Relaxed structures: P63/mmc SrIn2P2(0001) on P-3m1 Ge2Sb2Te5(0001)

7 cells of SrIn2P2(0001) on 7 of Ge2Sb2Te5(0001), with [5-1-40] along [5-4-10]; the film is strained by +3.3% and +3.3% in the plane and −2.1% along its normal. The learned potential PET-MAD placed the film on the substrate, for up to three pairs of terminations. DFT then relaxed up to 6 Å on each side of the interface, with the rest of the substrate held and the rest of the film rigid, and the same atoms of each slab alone.

The interface (28 Ge, 42 In, 42 P, 28 Sb, 21 Sr and 70 Te atoms), relaxed in r2SCAN+rVV10:
231
Lattice="-2.1216 11.0243 0 -8.4865 -7.3495 0 0 0 71.68" pbc="T T F"
Te -8.483 -2.448 6.984
Te -4.24 -2.448 6.984
Te -6.362 1.227 6.984
Te -2.118 1.227 6.984
Te -8.483 4.902 6.984
Te -4.24 4.902 6.984
Te -2.118 8.577 6.984
Sb -8.481 -7.346 8.69
Sb -6.359 -3.671 8.69
Sb -8.481 0.004 8.69
Sb -4.238 0.004 8.69
Sb -6.359 3.679 8.69
Sb -2.116 3.679 8.69
Sb -4.238 7.353 8.69
Te -8.485 -4.897 10.706
Te -6.363 -1.223 10.706
Te -2.12 -1.223 10.706
Te -8.485 2.452 10.706
Te -4.241 2.452 10.706
Te -6.363 6.127 10.706
Te -2.12 6.127 10.706
Ge -8.486 -2.45 12.366
Ge -4.243 -2.45 12.366
Ge -6.365 1.225 12.366
Ge -2.122 1.225 12.366
Ge -8.486 4.9 12.366
Ge -4.243 4.9 12.366
Ge -2.122 8.575 12.366
Te -6.365 -3.675 14.084
Te -8.486 0 14.084
Te -4.243 0 14.084
Te 0 0 14.084
Te -6.365 3.675 14.084
Te -2.122 3.675 14.084
Te -4.243 7.349 14.084
Ge -8.486 -4.9 15.803
Ge -6.365 -1.225 15.803
Ge -2.122 -1.225 15.803
Ge -8.486 2.45 15.803
Ge -4.243 2.45 15.803
Ge -6.365 6.125 15.803
Ge -2.122 6.125 15.803
Te -8.486 -2.45 17.462
Te -4.243 -2.45 17.462
Te -6.365 1.225 17.462
Te -2.122 1.225 17.462
Te -8.486 4.9 17.462
Te -4.243 4.9 17.462
Te -2.122 8.575 17.462
Sb -6.365 -3.675 19.492
Sb -8.486 0 19.492
Sb -4.243 0 19.492
Sb 0 0 19.492
Sb -6.365 3.675 19.492
Sb -2.122 3.675 19.492
Sb -4.243 7.349 19.492
Te -8.486 -4.9 21.194
Te -6.365 -1.225 21.194
Te -2.122 -1.225 21.194
Te -8.486 2.45 21.194
Te -4.243 2.45 21.194
Te -6.365 6.125 21.194
Te -2.122 6.125 21.194
Te -8.486 -2.45 24.305
Te -4.243 -2.45 24.305
Te -6.365 1.225 24.305
Te -2.122 1.225 24.305
Te -8.486 4.9 24.305
Te -4.243 4.9 24.305
Te -2.122 8.575 24.305
Sb -6.365 -3.675 26.007
Sb -8.486 0 26.007
Sb -4.243 0 26.007
Sb 0 0 26.007
Sb -6.365 3.675 26.007
Sb -2.122 3.675 26.007
Sb -4.243 7.349 26.007
Te -8.486 -4.9 28.037
Te -6.365 -1.225 28.037
Te -2.122 -1.225 28.037
Te -8.486 2.45 28.037
Te -4.243 2.45 28.037
Te -6.365 6.125 28.037
Te -2.122 6.125 28.037
Ge -8.486 -2.45 29.696
Ge -4.243 -2.45 29.696
Ge -6.365 1.225 29.696
Ge -2.122 1.225 29.696
Ge -8.486 4.9 29.696
Ge -4.243 4.9 29.696
Ge -2.122 8.575 29.696
Te -6.365 -3.675 31.415
Te -8.486 0 31.415
Te -4.243 0 31.415
Te 0 0 31.415
Te -6.365 3.675 31.415
Te -2.122 3.675 31.415
Te -4.243 7.349 31.415
Ge -8.486 -4.9 33.133
Ge -6.365 -1.225 33.133
Ge -2.122 -1.225 33.133
Ge -8.486 2.45 33.133
Ge -4.243 2.45 33.133
Ge -6.365 6.125 33.133
Ge -2.122 6.125 33.133
Te -8.454 -2.454 34.81
Te -6.359 1.246 34.81
Te -2.132 1.2 34.805
Te -8.519 4.897 34.801
Te -4.266 4.917 34.806
Te -2.108 8.542 34.818
Te -4.251 -2.452 34.884
Sb -2.129 3.676 36.727
Sb -6.46 -3.658 36.777
Sb -4.176 0.07 36.769
Sb -4.222 7.263 36.771
Sb -8.561 0.055 36.898
Sb -6.384 3.571 36.889
Sb -10.507 3.709 36.88
Te -8.572 -4.923 38.567
Te -6.4 -1.255 38.584
Te -2.127 -1.177 38.573
Te -4.227 2.525 38.574
Te -6.327 6.1 38.582
Te -2.069 6.073 38.577
Te -8.484 2.447 38.8
In -6.117 2.008 41.041
In -2.121 3.653 40.97
In -9.315 4.694 41.044
In -1.55 7.921 41.06
In -6.726 -2.098 41.37
In -2.681 -0.518 41.371
In -5.461 6.215 41.376
P -4.248 -2.473 42.204
P -8.141 -4.033 42.289
P -7.63 0.146 42.319
P -3.645 1.678 42.284
P -6.95 4.309 42.317
P -3.076 5.952 42.288
P -2.405 10.165 42.311
Sr -5.759 -4.423 44.225
Sr -9.137 -1.78 44.193
Sr -5.176 -0.193 44.223
Sr -1.198 1.41 44.191
Sr -8.489 2.424 44.203
Sr -4.528 3.962 44.192
Sr -3.928 8.211 44.226
P -6.672 -2.128 46.108
P -2.732 -0.553 46.108
P -6.066 2.072 46.108
P -2.125 3.647 46.108
P -9.399 4.697 46.108
P -5.459 6.272 46.108
P -1.519 7.847 46.108
In -8.188 -4.051 47.188
In -4.248 -2.476 47.188
In -7.582 0.148 47.188
In -3.641 1.723 47.188
In -6.976 4.348 47.188
In -3.035 5.923 47.188
In -2.429 10.123 47.188
In -8.184 -4.049 49.967
In -4.244 -2.474 49.967
In -7.578 0.151 49.967
In -3.638 1.725 49.967
In -6.972 4.35 49.967
In -3.032 5.925 49.967
In -2.426 10.125 49.967
P -6.668 -2.123 51.05
P -2.728 -0.549 51.05
P -6.062 2.076 51.05
P -2.122 3.651 51.05
P -9.396 4.701 51.05
P -5.455 6.276 51.05
P -1.515 7.851 51.05
Sr -5.758 -4.398 52.953
Sr -9.092 -1.773 52.953
Sr -5.152 -0.198 52.953
Sr -1.212 1.377 52.953
Sr -8.486 2.427 52.953
Sr -4.546 4.002 52.953
Sr -3.939 8.201 52.953
P -8.184 -4.048 54.857
P -4.244 -2.473 54.857
P -7.578 0.151 54.857
P -3.638 1.726 54.857
P -6.972 4.351 54.857
P -3.031 5.926 54.857
P -2.425 10.126 54.857
In -6.669 -2.124 55.939
In -2.729 -0.55 55.939
In -6.063 2.075 55.939
In -2.123 3.65 55.939
In -9.397 4.7 55.939
In -5.457 6.275 55.939
In -1.517 7.85 55.939
In -6.671 -2.128 58.717
In -2.731 -0.553 58.717
In -6.065 2.071 58.717
In -2.125 3.646 58.717
In -9.399 4.696 58.717
In -5.459 6.271 58.717
In -1.519 7.846 58.717
P -8.187 -4.054 59.8
P -4.247 -2.479 59.8
P -7.581 0.146 59.8
P -3.641 1.721 59.8
P -6.975 4.346 59.8
P -3.035 5.92 59.8
P -2.429 10.12 59.8
Sr -5.76 -4.4 61.72
Sr -9.094 -1.775 61.72
Sr -5.154 -0.2 61.72
Sr -1.213 1.375 61.72
Sr -8.487 2.425 61.72
Sr -4.547 4 61.72
Sr -3.941 8.199 61.72
P -6.672 -2.125 63.61
P -2.732 -0.551 63.61
P -6.066 2.074 63.61
P -2.126 3.649 63.61
P -9.4 4.699 63.61
P -5.46 6.274 63.61
P -1.519 7.849 63.61
In -8.188 -4.055 64.773
In -4.247 -2.48 64.773
In -7.581 0.145 64.773
In -3.641 1.72 64.773
In -6.975 4.345 64.773
In -3.035 5.919 64.773
In -2.429 10.119 64.773

The strained slab of P63/mmc SrIn2P2(0001) alone (42 In, 42 P and 21 Sr atoms), relaxed in r2SCAN+rVV10:
105
Lattice="-2.1216 11.0243 0 -8.4865 -7.3495 0 0 0 38.4" pbc="T T F"
In -2.118 3.64 7.133
In -7.278 -6.265 7.219
In -6.003 2.04 7.207
In -1.569 7.811 7.234
In -6.762 -2.098 8.137
In -2.651 -0.492 8.139
In -5.439 6.171 8.138
P -4.243 -2.48 8.512
P -7.589 0.169 8.719
P -3.627 1.692 8.747
P -6.988 4.322 8.72
P -3.058 5.926 8.746
P -2.396 10.113 8.725
P -8.163 -4.036 8.751
Sr -9.178 -1.767 10.614
Sr -1.157 1.437 10.614
Sr -8.485 2.419 10.552
Sr -4.516 3.91 10.612
Sr -5.798 -4.464 10.69
Sr -5.182 -0.142 10.689
Sr -3.871 8.186 10.692
P -6.668 -2.132 12.563
P -2.728 -0.557 12.563
P -6.062 2.068 12.563
P -2.122 3.643 12.563
P -9.396 4.692 12.563
P -5.455 6.267 12.563
P -1.515 7.842 12.563
In -8.184 -4.056 13.643
In -4.244 -2.481 13.643
In -7.578 0.144 13.643
In -3.638 1.719 13.643
In -6.972 4.344 13.643
In -3.031 5.919 13.643
In -2.425 10.118 13.643
In -8.181 -4.054 16.422
In -4.241 -2.479 16.422
In -7.575 0.146 16.422
In -3.634 1.721 16.422
In -6.968 4.346 16.422
In -3.028 5.921 16.422
In -2.422 10.12 16.422
P -6.664 -2.128 17.505
P -2.724 -0.553 17.505
P -6.058 2.072 17.505
P -2.118 3.647 17.505
P -9.392 4.697 17.505
P -5.452 6.271 17.505
P -1.512 7.846 17.505
Sr -5.754 -4.402 19.408
Sr -9.088 -1.777 19.408
Sr -5.148 -0.202 19.408
Sr -1.208 1.372 19.408
Sr -8.482 2.422 19.408
Sr -4.542 3.997 19.408
Sr -3.936 8.197 19.408
P -8.18 -4.053 21.312
P -4.24 -2.478 21.312
P -7.574 0.147 21.312
P -3.634 1.722 21.312
P -6.968 4.347 21.312
P -3.028 5.922 21.312
P -2.421 10.121 21.312
In -6.665 -2.129 22.394
In -2.725 -0.554 22.394
In -6.059 2.071 22.394
In -2.119 3.646 22.394
In -9.393 4.696 22.394
In -5.453 6.271 22.394
In -1.513 7.846 22.394
In -6.668 -2.133 25.172
In -2.728 -0.558 25.172
In -6.061 2.067 25.172
In -2.121 3.642 25.172
In -9.396 4.692 25.172
In -5.455 6.267 25.172
In -1.515 7.842 25.172
P -8.184 -4.058 26.255
P -4.243 -2.483 26.255
P -7.577 0.142 26.255
P -3.637 1.716 26.255
P -6.971 4.341 26.255
P -3.031 5.916 26.255
P -2.425 10.116 26.255
Sr -5.756 -4.404 28.175
Sr -9.09 -1.779 28.175
Sr -5.15 -0.204 28.175
Sr -1.209 1.37 28.175
Sr -8.484 2.42 28.175
Sr -4.543 3.995 28.175
Sr -3.937 8.195 28.175
P -6.668 -2.13 30.065
P -2.728 -0.555 30.065
P -6.062 2.07 30.065
P -2.122 3.645 30.065
P -9.396 4.695 30.065
P -5.456 6.269 30.065
P -1.516 7.844 30.065
In -8.184 -4.059 31.228
In -4.244 -2.484 31.228
In -7.578 0.14 31.228
In -3.637 1.715 31.228
In -6.971 4.34 31.228
In -3.031 5.915 31.228
In -2.425 10.115 31.228
